Relaxed surfaces of CuRhSb2MgCd (Cc)

Miller indices refer to the conventional cell with roughly a = 8.8 Å, b = 8.8 Å, c = 7.6 Å, beta = 125.3°. A slab's termination, or an adsorbate's site, needn't be the most stable one. Unless it was free, the lattice is the bulk crystal's, which may come from another functional.

A (11-1) slab (4 Cd, 4 Cu, 4 Mg, 4 Rh and 8 Sb atoms), relaxed in r2SCAN+rVV10 with the first 9 atoms held:
24
Lattice="6.2169 0 0 -3.0772 6.9759 0 0 0 24.7802" pbc="T T F"
Sb -0.753 5.901 10.634
Mg 2.365 5.929 10.638
Cu 3.906 3.834 11.339
Sb -0.751 1.706 12.038
Cd 2.403 1.738 12.036
Cu 0.829 6.615 12.742
Cd -0.736 4.547 13.382
Sb 2.36 4.538 13.451
Rh 0.797 2.42 14.137
Cd -1.624 5.548 7.496
Sb 5.405 0.247 7.929
Cu 2.986 0.746 8.597
Rh 0.768 5.23 8.665
Mg -0.831 3.027 9.121
Sb 2.302 3.164 9.237
Rh 0.777 1.019 9.94
Mg 5.554 0.258 14.757
Sb 2.337 0.387 14.872
Rh -2.25 5.188 15.568
Sb -0.843 2.987 16.126
Mg 2.257 3.271 16.238
Cu 4.055 0.906 16.75
Cd -0.114 5.496 17.282
Sb 2.614 6.082 17.669

A (110) slab (4 Cd, 4 Cu, 4 Mg, 4 Rh and 8 Sb atoms), relaxed in r2SCAN+rVV10 with the first 9 atoms held:
24
Lattice="6.2169 0 0 -3.0785 6.9486 0 0 0 24.8417" pbc="T T F"
Sb 2.326 1.023 10.688
Mg 5.443 1.043 10.668
Cu 3.907 3.136 11.385
Mg -0.741 5.213 12.078
Sb 2.338 5.236 12.071
Cu 0.767 0.343 12.764
Cd 2.342 2.405 13.422
Sb -0.778 2.454 13.471
Rh 0.773 4.51 14.173
Cd 3.202 1.449 7.538
Sb 2.416 6.801 7.921
Cu -1.4 6.229 8.623
Rh 0.835 1.801 8.729
Cd 2.538 3.995 8.936
Sb -0.708 3.827 9.342
Rh 0.814 5.933 9.956
Cd 2.313 6.664 14.769
Sb -0.77 6.53 14.914
Rh 3.835 1.75 15.612
Mg -0.679 3.681 16.32
Sb 2.362 3.862 16.252
Cu -2.506 5.96 16.817
Mg 1.964 1.226 17.402
Sb 5.298 0.949 17.706

A (111) slab (6 Cd, 6 Cu, 6 Mg, 6 Rh and 12 Sb atoms), relaxed in r2SCAN+rVV10 with the first 15 atoms held:
36
Lattice="6.2169 0 0 -3.0799 11.1893 0 0 0 24.3302" pbc="T T F"
Mg -0.742 9.687 10.218
Sb 2.337 9.703 10.2
Cu 3.906 7.541 10.651
Mg -0.775 5.368 11.073
Sb 2.325 5.361 11.1
Rh 3.876 3.243 11.525
Cd 5.482 1.074 11.943
Sb 2.328 1.072 11.975
Rh 0.771 10.12 12.385
Cd 2.341 7.921 12.782
Sb -0.78 7.988 12.8
Cu 0.766 5.805 13.238
Sb -0.801 3.678 13.662
Mg 2.336 3.662 13.679
Cu 0.768 1.515 14.113
Mg 3.471 9.508 7.45
Sb 2.465 0.161 7.559
Rh 0.86 9.201 8.145
Cd 2.448 6.895 8.31
Cu 4.862 0.487 8.395
Sb -0.711 7.069 8.487
Rh 0.746 4.925 9.083
Cd 2.448 2.721 9.165
Sb -0.766 2.822 9.354
Cu 0.795 0.63 9.636
Mg -0.834 10.523 14.491
Sb 2.341 10.544 14.549
Rh 3.875 8.36 15.062
Sb 2.369 6.164 15.381
Rh 3.88 4.083 15.691
Cd -0.594 6.317 15.688
Sb 2.299 2.031 16.277
Cd 5.518 1.978 16.374
Cu 0.636 11.076 16.516
Mg 1.948 8.68 16.834
Sb -0.901 9.069 17.172

A (10-1) slab (6 Cd, 6 Cu, 6 Mg, 6 Rh and 12 Sb atoms), relaxed in r2SCAN+rVV10 with the first 12 atoms held:
36
Lattice="7.6499 0 0 0 8.791 0 0 0 23.3358" pbc="T T F"
Sb 3.799 1.086 10.77
Sb 7.624 3.309 10.77
Sb 3.833 5.499 10.808
Sb 0.008 7.687 10.808
Cu 1.274 1.087 11.679
Cu 5.099 3.308 11.679
Rh 1.261 5.502 11.691
Rh 5.086 7.685 11.691
Cd 6.396 1.132 12.541
Cd 2.571 3.264 12.541
Mg 6.377 5.507 12.566
Mg 2.552 7.68 12.566
Sb 6.373 5.426 7.176
Sb 2.548 7.76 7.176
Sb 6.327 1.182 7.376
Sb 2.502 3.213 7.376
Cu 3.799 5.497 7.874
Cu 7.624 7.689 7.874
Rh 3.811 1.116 8.167
Rh 7.636 3.279 8.167
Cd 1.316 5.616 8.905
Cd 5.141 7.57 8.905
Mg 1.231 0.992 8.962
Mg 5.056 3.403 8.962
Sb 1.257 5.495 14.408
Sb 5.082 7.691 14.408
Sb 1.33 1.077 14.499
Sb 5.155 3.318 14.499
Rh 6.399 1.099 15.173
Rh 2.574 3.296 15.173
Cu 6.368 5.531 15.225
Cu 2.543 7.655 15.225
Mg 3.889 1.125 15.971
Mg 0.064 3.271 15.971
Cd 3.809 5.504 16.196
Cd 7.634 7.682 16.196

A (11-1) slab (4 Cd, 4 Cu, 4 Mg, 4 Rh and 8 Sb atoms), relaxed in RPBE with the first 9 atoms held:
24
Lattice="6.3725 0 0 -3.1723 7.1524 0 0 0 25.0562" pbc="T T F"
Sb -0.787 6.074 10.707
Mg 2.41 6.093 10.727
Cu 3.998 3.952 11.444
Sb -0.751 1.766 12.169
Cd 2.451 1.799 12.162
Cu 0.843 6.805 12.887
Cd -0.763 4.678 13.555
Sb 2.405 4.666 13.635
Rh 0.82 2.497 14.331
Cd -1.618 5.631 7.412
Sb 5.58 0.224 7.986
Cu 3.097 0.775 8.663
Rh 0.79 5.363 8.731
Mg -0.854 3.102 9.219
Sb 2.341 3.245 9.296
Rh 0.793 1.065 10.009
Mg 5.703 0.282 14.96
Sb 2.386 0.419 15.078
Rh -2.328 5.349 15.809
Sb -0.88 3.095 16.318
Mg 2.298 3.403 16.437
Cu 4.168 0.958 17.003
Cd -0.132 5.639 17.554
Sb 2.651 6.238 17.927

A (11-1) slab with H added as an adsorbate (4 Cd, 4 Cu, 1 H, 4 Mg, 4 Rh and 8 Sb atoms), relaxed in RPBE with the first 16 atoms held:
25
Lattice="6.3725 0 0 -3.1723 7.1524 0 0 0 25.0562" pbc="T T F"
Cd -1.618 5.631 6.162
Sb 5.58 0.224 6.736
Cu 3.097 0.775 7.413
Rh 0.79 5.363 7.481
Mg -0.854 3.102 7.969
Sb 2.341 3.245 8.046
Rh 0.793 1.065 8.759
Sb -0.787 6.074 9.457
Mg 2.41 6.093 9.477
Cu 3.998 3.952 10.194
Sb -0.751 1.766 10.919
Cd 2.451 1.799 10.912
Cu 0.843 6.805 11.637
Cd -0.763 4.678 12.305
Sb 2.405 4.666 12.385
Rh 0.82 2.497 13.081
Sb 2.312 0.379 13.742
Mg 5.567 0.34 13.799
Rh 3.987 5.37 14.525
Sb -0.884 3.114 15.032
Mg 2.273 3.336 15.405
Cu 3.946 1.121 15.957
Cd -0.188 5.673 16.257
Sb 2.571 6.331 16.589
H 2.79 1.977 16.701

A (11-1) slab with H added as an adsorbate (4 Cd, 4 Cu, 1 H, 4 Mg, 4 Rh and 8 Sb atoms), relaxed in RPBE with the first 17 atoms held:
25
Lattice="6.3725 0 0 -3.1723 7.1524 0 0 0 25.0562" pbc="T T F"
Sb 2.651 6.238 5.879
Cd -0.132 5.639 6.252
Cu 4.168 0.958 6.803
Mg 2.298 3.403 7.369
Sb -0.88 3.095 7.488
Rh -2.328 5.349 7.998
Sb 2.386 0.419 8.728
Mg 5.703 0.282 8.846
Rh 0.82 2.497 9.475
Sb 2.405 4.666 10.171
Cd -0.763 4.678 10.252
Cu 0.843 6.805 10.919
Sb -0.751 1.766 11.637
Cd 2.451 1.799 11.644
Cu 3.998 3.952 12.363
Sb -0.787 6.074 13.099
Mg 2.41 6.093 13.079
Rh 0.831 1.068 13.775
Mg -0.829 3.107 14.53
Sb 2.335 3.291 14.467
Cu 3.115 0.874 15.134
Rh 0.7 5.36 15.247
Sb 5.547 0.279 15.792
H -0.237 4.25 16.082
Cd -1.567 6.116 16.514

A (11-1) slab with H added as an adsorbate (4 Cd, 4 Cu, 1 H, 4 Mg, 4 Rh and 8 Sb atoms), relaxed in RPBE with the first 17 atoms held:
25
Lattice="6.3725 0 0 -3.1723 7.1524 0 0 0 25.0562" pbc="T T F"
Sb 2.651 6.238 5.879
Cd -0.132 5.639 6.252
Cu 4.168 0.958 6.803
Mg 2.298 3.403 7.369
Sb -0.88 3.095 7.488
Rh -2.328 5.349 7.998
Sb 2.386 0.419 8.728
Mg 5.703 0.282 8.846
Rh 0.82 2.497 9.475
Sb 2.405 4.666 10.171
Cd -0.763 4.678 10.252
Cu 0.843 6.805 10.919
Sb -0.751 1.766 11.637
Cd 2.451 1.799 11.644
Cu 3.998 3.952 12.363
Sb -0.787 6.074 13.099
Mg 2.41 6.093 13.079
Rh 0.801 1.061 13.805
Sb 2.351 3.212 14.493
Mg -0.829 3.117 14.6
Cu 3.18 0.783 15.126
Rh 0.84 5.33 15.172
Sb 5.649 0.208 15.883
Cd -1.513 5.729 16.46
H 1.359 4.88 16.611
